Relaxed structures from a DFT study of the reaction AsH3(g) → AsH2* + H* (dissociative adsorption) at the two atoms of one dimer (bare Ge and bare Ge) on clean Si(001)-2×1, with its top three layers of Ge

They can include metastable forms and reference structures, such as a clean host or a free molecule. Learned potentials proposed many of the starting structures, and made any amorphous part.

A slab (Ge48H32Si64), relaxed in r2SCAN+rVV10 with the first 64 atoms held:
144
Lattice="15.3748 0 0 0 15.3748 0 0 0 22.5" pbc="T T F"
H 1.922 0.789 6
H 5.766 0.789 6
H 9.609 0.789 6
H 13.453 0.789 6
H 1.922 3.055 6
H 5.766 3.055 6
H 9.609 3.055 6
H 13.453 3.055 6
H 1.922 4.633 6
H 5.766 4.633 6
H 9.609 4.633 6
H 13.453 4.633 6
H 1.922 6.899 6
H 5.766 6.899 6
H 9.609 6.899 6
H 13.453 6.899 6
H 1.922 8.476 6
H 5.766 8.476 6
H 9.609 8.476 6
H 13.453 8.476 6
H 1.922 10.742 6
H 5.766 10.742 6
H 9.609 10.742 6
H 13.453 10.742 6
H 1.922 12.32 6
H 5.766 12.32 6
H 9.609 12.32 6
H 13.453 12.32 6
H 1.922 14.586 6
H 5.766 14.586 6
H 9.609 14.586 6
H 13.453 14.586 6
Si 1.922 1.922 6.968
Si 5.766 1.922 6.968
Si 9.609 1.922 6.968
Si 13.453 1.922 6.968
Si 1.922 5.766 6.968
Si 5.766 5.766 6.968
Si 9.609 5.766 6.968
Si 13.453 5.766 6.968
Si 1.922 9.609 6.968
Si 5.766 9.609 6.968
Si 9.609 9.609 6.968
Si 13.453 9.609 6.968
Si 1.922 13.453 6.968
Si 5.766 13.453 6.968
Si 9.609 13.453 6.968
Si 13.453 13.453 6.968
Si 0 1.922 8.327
Si 3.844 1.922 8.327
Si 7.687 1.922 8.327
Si 11.531 1.922 8.327
Si 0 5.766 8.327
Si 3.844 5.766 8.327
Si 7.687 5.766 8.327
Si 11.531 5.766 8.327
Si 0 9.609 8.327
Si 3.844 9.609 8.327
Si 7.687 9.609 8.327
Si 11.531 9.609 8.327
Si 0 13.453 8.327
Si 3.844 13.453 8.327
Si 7.687 13.453 8.327
Si 11.531 13.453 8.327
Si 3.861 0 9.681
Si 7.646 0 9.69
Si 11.548 0 9.68
Si 15.333 0 9.69
Si 3.886 3.844 9.69
Si 7.671 3.844 9.68
Si 11.573 3.844 9.69
Si 15.358 3.844 9.68
Si 3.86 7.687 9.681
Si 7.646 7.687 9.69
Si 11.548 7.687 9.681
Si 15.333 7.688 9.69
Si 3.886 11.531 9.69
Si 7.671 11.531 9.68
Si 11.573 11.531 9.69
Si 15.358 11.531 9.68
Si 1.913 0 10.966
Si 9.6 -0.001 10.966
Si 1.931 3.845 10.965
Si 9.618 3.844 10.964
Si 1.912 7.687 10.966
Si 9.6 7.687 10.965
Si 1.931 11.532 10.965
Si 9.619 11.531 10.965
Si 5.743 0 11.109
Si 13.43 0 11.108
Si 5.788 3.843 11.108
Si 13.476 3.844 11.108
Si 5.743 7.687 11.109
Si 13.43 7.687 11.108
Si 5.788 11.531 11.108
Si 13.476 11.531 11.108
Ge 1.922 1.923 12.338
Ge 9.61 1.922 12.338
Ge 1.921 5.766 12.341
Ge 9.609 5.765 12.339
Ge 1.922 9.61 12.338
Ge 9.609 9.609 12.338
Ge 1.922 13.453 12.34
Ge 9.609 13.453 12.34
Ge 5.766 1.922 12.545
Ge 13.453 1.921 12.545
Ge 5.765 5.765 12.545
Ge 13.453 5.765 12.545
Ge 5.765 9.61 12.546
Ge 13.453 9.609 12.545
Ge 5.766 13.452 12.545
Ge 13.453 13.453 12.544
Ge 0.06 1.78 13.951
Ge 7.749 1.783 13.951
Ge 3.784 2.063 13.952
Ge 11.471 2.062 13.951
Ge 3.785 5.627 13.954
Ge 11.471 5.628 13.952
Ge 0.058 5.902 13.954
Ge 7.746 5.904 13.953
Ge 0.06 9.468 13.951
Ge 7.748 9.47 13.951
Ge 3.783 9.749 13.951
Ge 11.471 9.749 13.952
Ge 3.785 13.314 13.953
Ge 11.472 13.315 13.953
Ge 0.059 13.589 13.953
Ge 7.747 13.591 13.952
Ge 2.864 0.001 14.774
Ge 10.551 0.001 14.773
Ge 0.981 3.841 14.774
Ge 8.669 3.844 14.774
Ge 2.863 7.688 14.773
Ge 10.55 7.689 14.774
Ge 0.981 11.528 14.774
Ge 8.67 11.531 14.774
Ge 0.504 -0.001 15.641
Ge 8.191 0 15.639
Ge 3.341 3.844 15.643
Ge 11.03 3.845 15.642
Ge 0.503 7.686 15.641
Ge 8.19 7.688 15.641
Ge 3.341 11.531 15.642
Ge 11.03 11.531 15.642

A slab (AsGe48H35Si64), relaxed in r2SCAN+rVV10 with the first 64 atoms held:
148
Lattice="15.3748 0 0 0 15.3748 0 0 0 25" pbc="T T F"
H 1.922 0.789 6
H 5.766 0.789 6
H 9.609 0.789 6
H 13.453 0.789 6
H 1.922 3.055 6
H 5.766 3.055 6
H 9.609 3.055 6
H 13.453 3.055 6
H 1.922 4.633 6
H 5.766 4.633 6
H 9.609 4.633 6
H 13.453 4.633 6
H 1.922 6.899 6
H 5.766 6.899 6
H 9.609 6.899 6
H 13.453 6.899 6
H 1.922 8.476 6
H 5.766 8.476 6
H 9.609 8.476 6
H 13.453 8.476 6
H 1.922 10.742 6
H 5.766 10.742 6
H 9.609 10.742 6
H 13.453 10.742 6
H 1.922 12.32 6
H 5.766 12.32 6
H 9.609 12.32 6
H 13.453 12.32 6
H 1.922 14.586 6
H 5.766 14.586 6
H 9.609 14.586 6
H 13.453 14.586 6
Si 1.922 1.922 6.968
Si 5.766 1.922 6.968
Si 9.609 1.922 6.968
Si 13.453 1.922 6.968
Si 1.922 5.766 6.968
Si 5.766 5.766 6.968
Si 9.609 5.766 6.968
Si 13.453 5.766 6.968
Si 1.922 9.609 6.968
Si 5.766 9.609 6.968
Si 9.609 9.609 6.968
Si 13.453 9.609 6.968
Si 1.922 13.453 6.968
Si 5.766 13.453 6.968
Si 9.609 13.453 6.968
Si 13.453 13.453 6.968
Si 0 1.922 8.327
Si 3.844 1.922 8.327
Si 7.687 1.922 8.327
Si 11.531 1.922 8.327
Si 0 5.766 8.327
Si 3.844 5.766 8.327
Si 7.687 5.766 8.327
Si 11.531 5.766 8.327
Si 0 9.609 8.327
Si 3.844 9.609 8.327
Si 7.687 9.609 8.327
Si 11.531 9.609 8.327
Si 0 13.453 8.327
Si 3.844 13.453 8.327
Si 7.687 13.453 8.327
Si 11.531 13.453 8.327
Si 3.864 0 9.682
Si 7.649 0 9.692
Si 11.547 0 9.681
Si 15.334 0 9.69
Si 3.886 3.844 9.692
Si 7.667 3.841 9.676
Si 11.567 3.844 9.692
Si 15.356 3.844 9.681
Si 3.863 7.687 9.682
Si 7.647 7.687 9.687
Si 11.547 7.687 9.68
Si 15.334 7.687 9.69
Si 3.886 11.531 9.692
Si 7.668 11.534 9.677
Si 11.567 11.531 9.692
Si 15.356 11.532 9.681
Si 1.914 0.001 10.964
Si 9.602 -0.001 10.971
Si 1.93 3.846 10.965
Si 9.608 3.845 10.964
Si 1.914 7.687 10.964
Si 9.599 7.687 10.962
Si 1.931 11.531 10.965
Si 9.609 11.531 10.965
Si 5.747 0 11.112
Si 13.431 0 11.11
Si 5.791 3.844 11.11
Si 13.473 3.844 11.109
Si 5.748 7.687 11.11
Si 13.432 7.687 11.108
Si 5.791 11.53 11.11
Si 13.473 11.53 11.109
Ge 1.925 1.923 12.336
Ge 9.612 1.924 12.34
Ge 1.926 5.767 12.341
Ge 9.613 5.761 12.328
Ge 1.928 9.608 12.338
Ge 9.615 9.613 12.327
Ge 1.925 13.454 12.338
Ge 9.611 13.451 12.343
Ge 5.774 1.922 12.55
Ge 13.452 1.922 12.547
Ge 5.787 5.766 12.548
Ge 13.449 5.766 12.547
Ge 5.788 9.608 12.549
Ge 13.45 9.609 12.547
Ge 5.774 13.452 12.549
Ge 13.452 13.452 12.547
Ge 3.786 2.059 13.95
Ge 3.796 5.619 13.947
Ge 11.444 5.633 13.917
Ge 0.063 9.476 13.948
Ge 11.444 9.743 13.916
Ge 3.795 9.755 13.945
Ge 0.063 1.782 13.95
Ge 7.757 1.787 13.961
Ge 11.471 2.059 13.957
Ge 0.059 5.896 13.951
Ge 7.769 5.922 13.958
Ge 7.771 9.452 13.956
Ge 3.788 13.317 13.952
Ge 11.473 13.316 13.96
Ge 0.062 13.59 13.951
Ge 7.756 13.586 13.963
Ge 2.864 0 14.775
Ge 10.55 0 14.784
Ge 0.988 3.839 14.773
Ge 8.677 3.852 14.772
Ge 2.896 7.687 14.767
Ge 0.987 11.533 14.774
Ge 8.678 11.521 14.773
Ge 10.669 7.689 14.96
Ge 0.505 -0.001 15.639
Ge 8.19 0 15.646
Ge 3.346 3.841 15.64
Ge 11.037 3.859 15.621
Ge 0.539 7.687 15.614
Ge 3.345 11.532 15.638
Ge 11.039 11.514 15.622
Ge 8.204 7.688 15.673
H 13.534 7.697 16.883
As 12.031 7.681 17.08
H 11.892 6.511 18.009
H 11.87 8.809 18.057

A slab (AsGe48H35Si64), relaxed in r2SCAN+rVV10 with the first 64 atoms held:
148
Lattice="15.3748 0 0 0 15.3748 0 0 0 25" pbc="T T F"
H 1.922 0.789 6
H 5.766 0.789 6
H 9.609 0.789 6
H 13.453 0.789 6
H 1.922 3.055 6
H 5.766 3.055 6
H 9.609 3.055 6
H 13.453 3.055 6
H 1.922 4.633 6
H 5.766 4.633 6
H 9.609 4.633 6
H 13.453 4.633 6
H 1.922 6.899 6
H 5.766 6.899 6
H 9.609 6.899 6
H 13.453 6.899 6
H 1.922 8.476 6
H 5.766 8.476 6
H 9.609 8.476 6
H 13.453 8.476 6
H 1.922 10.742 6
H 5.766 10.742 6
H 9.609 10.742 6
H 13.453 10.742 6
H 1.922 12.32 6
H 5.766 12.32 6
H 9.609 12.32 6
H 13.453 12.32 6
H 1.922 14.586 6
H 5.766 14.586 6
H 9.609 14.586 6
H 13.453 14.586 6
Si 1.922 1.922 6.968
Si 5.766 1.922 6.968
Si 9.609 1.922 6.968
Si 13.453 1.922 6.968
Si 1.922 5.766 6.968
Si 5.766 5.766 6.968
Si 9.609 5.766 6.968
Si 13.453 5.766 6.968
Si 1.922 9.609 6.968
Si 5.766 9.609 6.968
Si 9.609 9.609 6.968
Si 13.453 9.609 6.968
Si 1.922 13.453 6.968
Si 5.766 13.453 6.968
Si 9.609 13.453 6.968
Si 13.453 13.453 6.968
Si 0 1.922 8.327
Si 3.844 1.922 8.327
Si 7.687 1.922 8.327
Si 11.531 1.922 8.327
Si 0 5.766 8.327
Si 3.844 5.766 8.327
Si 7.687 5.766 8.327
Si 11.531 5.766 8.327
Si 0 9.609 8.327
Si 3.844 9.609 8.327
Si 7.687 9.609 8.327
Si 11.531 9.609 8.327
Si 0 13.453 8.327
Si 3.844 13.453 8.327
Si 7.687 13.453 8.327
Si 11.531 13.453 8.327
Si 3.865 0 9.685
Si 7.65 0 9.692
Si 11.55 0 9.681
Si 15.335 0 9.691
Si 3.881 3.842 9.687
Si 7.677 3.843 9.681
Si 11.574 3.842 9.69
Si 15.349 3.846 9.685
Si 3.853 7.687 9.68
Si 7.652 7.687 9.677
Si 11.553 7.687 9.682
Si 15.325 7.687 9.692
Si 3.88 11.532 9.687
Si 7.677 11.532 9.681
Si 11.574 11.532 9.689
Si 15.349 11.529 9.685
Si 1.915 0 10.967
Si 9.603 0 10.969
Si 1.928 3.844 10.963
Si 9.623 3.847 10.969
Si 1.907 7.688 10.968
Si 9.594 7.687 10.953
Si 1.928 11.533 10.963
Si 9.623 11.529 10.969
Si 5.751 -0.001 11.116
Si 13.434 0 11.112
Si 5.787 3.832 11.098
Si 13.468 3.858 11.123
Si 5.751 7.686 11.088
Si 13.432 7.688 11.124
Si 5.787 11.541 11.097
Si 13.468 11.517 11.123
Ge 1.924 1.924 12.338
Ge 9.621 1.923 12.342
Ge 1.913 5.764 12.342
Ge 9.682 5.77 12.324
Ge 1.912 9.613 12.339
Ge 9.682 9.605 12.323
Ge 1.926 13.452 12.341
Ge 9.622 13.453 12.344
Ge 13.454 1.925 12.547
Ge 5.74 5.766 12.517
Ge 5.739 9.607 12.517
Ge 13.455 13.45 12.546
Ge 5.776 1.924 12.555
Ge 13.406 5.771 12.578
Ge 13.405 9.605 12.579
Ge 5.777 13.449 12.554
Ge 7.758 5.755 13.868
Ge 0.043 5.902 13.949
Ge 0.044 9.471 13.948
Ge 7.758 9.614 13.866
Ge 0.064 1.785 13.953
Ge 7.763 1.776 13.961
Ge 3.787 2.059 13.951
Ge 11.479 2.067 13.963
Ge 3.78 5.625 13.956
Ge 11.427 5.81 14.011
Ge 11.427 9.566 14.01
Ge 3.777 9.747 13.953
Ge 3.79 13.312 13.954
Ge 11.481 13.309 13.966
Ge 0.063 13.587 13.953
Ge 7.762 13.593 13.962
Ge 10.561 0 14.779
Ge 0.978 3.849 14.778
Ge 8.765 3.791 14.811
Ge 2.849 7.685 14.771
Ge 0.977 11.523 14.778
Ge 8.764 11.578 14.81
Ge 2.865 15.373 14.774
Ge 8.707 7.685 15.006
Ge 0.508 -0.001 15.639
Ge 3.344 3.838 15.641
Ge 11.112 3.904 15.613
Ge 0.496 7.686 15.633
Ge 11.166 7.688 15.647
Ge 3.343 11.531 15.641
Ge 11.111 11.471 15.613
Ge 8.197 15.373 15.645
H 5.576 7.684 16.38
As 6.987 7.695 16.906
H 6.885 6.561 17.892
H 6.88 8.857 17.857

A slab (AsGe48H35Si64), relaxed in r2SCAN+rVV10 with the first 64 atoms held:
148
Lattice="15.3748 0 0 0 15.3748 0 0 0 25" pbc="T T F"
H 1.922 0.789 6
H 5.766 0.789 6
H 9.609 0.789 6
H 13.453 0.789 6
H 1.922 3.055 6
H 5.766 3.055 6
H 9.609 3.055 6
H 13.453 3.055 6
H 1.922 4.633 6
H 5.766 4.633 6
H 9.609 4.633 6
H 13.453 4.633 6
H 1.922 6.899 6
H 5.766 6.899 6
H 9.609 6.899 6
H 13.453 6.899 6
H 1.922 8.476 6
H 5.766 8.476 6
H 9.609 8.476 6
H 13.453 8.476 6
H 1.922 10.742 6
H 5.766 10.742 6
H 9.609 10.742 6
H 13.453 10.742 6
H 1.922 12.32 6
H 5.766 12.32 6
H 9.609 12.32 6
H 13.453 12.32 6
H 1.922 14.586 6
H 5.766 14.586 6
H 9.609 14.586 6
H 13.453 14.586 6
Si 1.922 1.922 6.968
Si 5.766 1.922 6.968
Si 9.609 1.922 6.968
Si 13.453 1.922 6.968
Si 1.922 5.766 6.968
Si 5.766 5.766 6.968
Si 9.609 5.766 6.968
Si 13.453 5.766 6.968
Si 1.922 9.609 6.968
Si 5.766 9.609 6.968
Si 9.609 9.609 6.968
Si 13.453 9.609 6.968
Si 1.922 13.453 6.968
Si 5.766 13.453 6.968
Si 9.609 13.453 6.968
Si 13.453 13.453 6.968
Si 0 1.922 8.327
Si 3.844 1.922 8.327
Si 7.687 1.922 8.327
Si 11.531 1.922 8.327
Si 0 5.766 8.327
Si 3.844 5.766 8.327
Si 7.687 5.766 8.327
Si 11.531 5.766 8.327
Si 0 9.609 8.327
Si 3.844 9.609 8.327
Si 7.687 9.609 8.327
Si 11.531 9.609 8.327
Si 0 13.453 8.327
Si 3.844 13.453 8.327
Si 7.687 13.453 8.327
Si 11.531 13.453 8.327
Si 3.862 0 9.681
Si 7.647 0 9.691
Si 11.547 0 9.681
Si 15.333 0 9.69
Si 3.885 3.844 9.69
Si 7.67 3.841 9.677
Si 11.572 3.844 9.692
Si 15.357 3.844 9.682
Si 3.86 7.687 9.681
Si 7.645 7.687 9.686
Si 11.548 7.687 9.68
Si 15.333 7.687 9.69
Si 3.885 11.531 9.69
Si 7.67 11.534 9.676
Si 11.572 11.53 9.692
Si 15.357 11.531 9.682
Si 1.913 0 10.965
Si 9.601 0 10.969
Si 1.931 3.846 10.966
Si 9.614 3.843 10.964
Si 1.911 7.687 10.967
Si 9.598 7.687 10.958
Si 1.931 11.53 10.967
Si 9.613 11.534 10.963
Si 5.745 0 11.11
Si 13.43 0 11.11
Si 5.791 3.841 11.105
Si 13.476 3.846 11.112
Si 5.744 7.687 11.106
Si 13.432 7.687 11.109
Si 5.791 11.533 11.105
Si 13.476 11.528 11.112
Ge 1.923 1.923 12.338
Ge 9.612 1.923 12.341
Ge 1.924 5.767 12.344
Ge 9.611 5.765 12.329
Ge 1.923 9.608 12.344
Ge 9.609 9.611 12.325
Ge 1.924 13.453 12.339
Ge 9.612 13.452 12.343
Ge 5.77 1.922 12.547
Ge 13.453 1.922 12.547
Ge 5.778 5.762 12.538
Ge 5.778 9.612 12.539
Ge 5.77 13.452 12.546
Ge 13.453 13.452 12.546
Ge 13.454 5.769 12.551
Ge 13.454 9.605 12.552
Ge 3.799 5.619 13.945
Ge 11.453 5.632 13.929
Ge 7.756 5.911 13.948
Ge 7.757 9.46 13.947
Ge 11.449 9.746 13.924
Ge 3.797 9.758 13.944
Ge 0.061 1.778 13.952
Ge 7.752 1.783 13.957
Ge 3.786 2.062 13.951
Ge 11.473 2.062 13.957
Ge 0.063 5.902 13.961
Ge 0.062 9.465 13.962
Ge 3.787 13.316 13.951
Ge 11.474 13.314 13.959
Ge 0.061 13.589 13.952
Ge 7.751 13.589 13.957
Ge 2.865 0.001 14.773
Ge 10.551 0.001 14.781
Ge 0.984 3.838 14.775
Ge 8.672 3.848 14.772
Ge 2.904 7.688 14.76
Ge 0.984 11.529 14.774
Ge 8.671 11.524 14.771
Ge 10.59 7.69 14.855
Ge 8.191 -0.001 15.644
Ge 3.345 3.844 15.639
Ge 11.034 3.86 15.628
Ge 0.558 7.683 15.636
Ge 3.345 11.532 15.639
Ge 11.033 11.514 15.628
Ge 0.506 15.371 15.641
Ge 8.171 7.686 15.653
H 13.045 8.759 16.556
H 12.992 6.574 16.657
H 11.123 7.724 16.906
As 12.545 7.721 17.542
